Relaxed point defects in PbTi2O6 (C2/m)

Each is one defect in a periodic cell, named by the atoms that it adds and removes. Nearby atoms may have rearranged, and its site needn't be the most stable one. Unless it was free, the lattice is the bulk crystal's, which may come from another functional.

One interstitial H atom (HO30Pb5Ti10), relaxed in r2SCAN with the lattice free:
46
Lattice="2.9509 -3.6789 -6.1026 -6.8784 -3.6797 -6.0732 8.8429 16.5582 12.1602" pbc="T T T"
Ti -1.895 -5.502 -9.849
O -0.909 -1.818 -7.986
O -3.151 -3.7 -6.748
Pb -1.961 -1.853 -6.085
O -0.817 0.014 -5.43
O -3.032 -1.831 -4.205
O 1.862 0.035 -4.207
Ti 0.056 0.031 -3.747
O -0.345 -1.815 -3.565
O 4.584 0.02 -3.58
O -0.338 1.881 -3.569
O 3.277 1.854 -2.565
O -1.62 0.036 -2.505
Ti 2.871 0.02 -2.373
Ti -2.061 1.879 -2.383
Ti 2.908 3.691 -2.394
O 1.067 0.01 -1.874
O 1.069 3.711 -1.883
O -1.224 1.938 -0.666
O 3.704 3.639 -0.676
O 3.753 7.385 -0.666
Pb -0.104 0.112 -0.053
Pb 4.826 5.467 -0.063
Pb -0.021 3.735 0.027
O 1.147 1.884 0.647
O 1.19 5.542 0.646
O 6.183 7.383 0.55
O 3.843 5.555 1.863
O 3.842 9.208 1.858
Ti 2.037 5.528 2.361
Ti 2.044 9.23 2.366
O 1.623 7.382 2.535
Ti 7.029 7.383 2.489
O 6.547 9.21 2.495
O 5.245 7.39 3.515
O 5.233 11.06 3.51
O 0.35 9.219 3.591
Ti 4.847 9.228 3.699
O 3.04 9.241 4.2
O 7.952 11.061 4.168
O 5.695 9.254 5.404
H 3.907 11.071 5.958
Pb 6.945 11.062 6.071
O 8.074 12.895 6.725
O 5.816 11.061 7.946
Ti 6.806 14.746 9.797
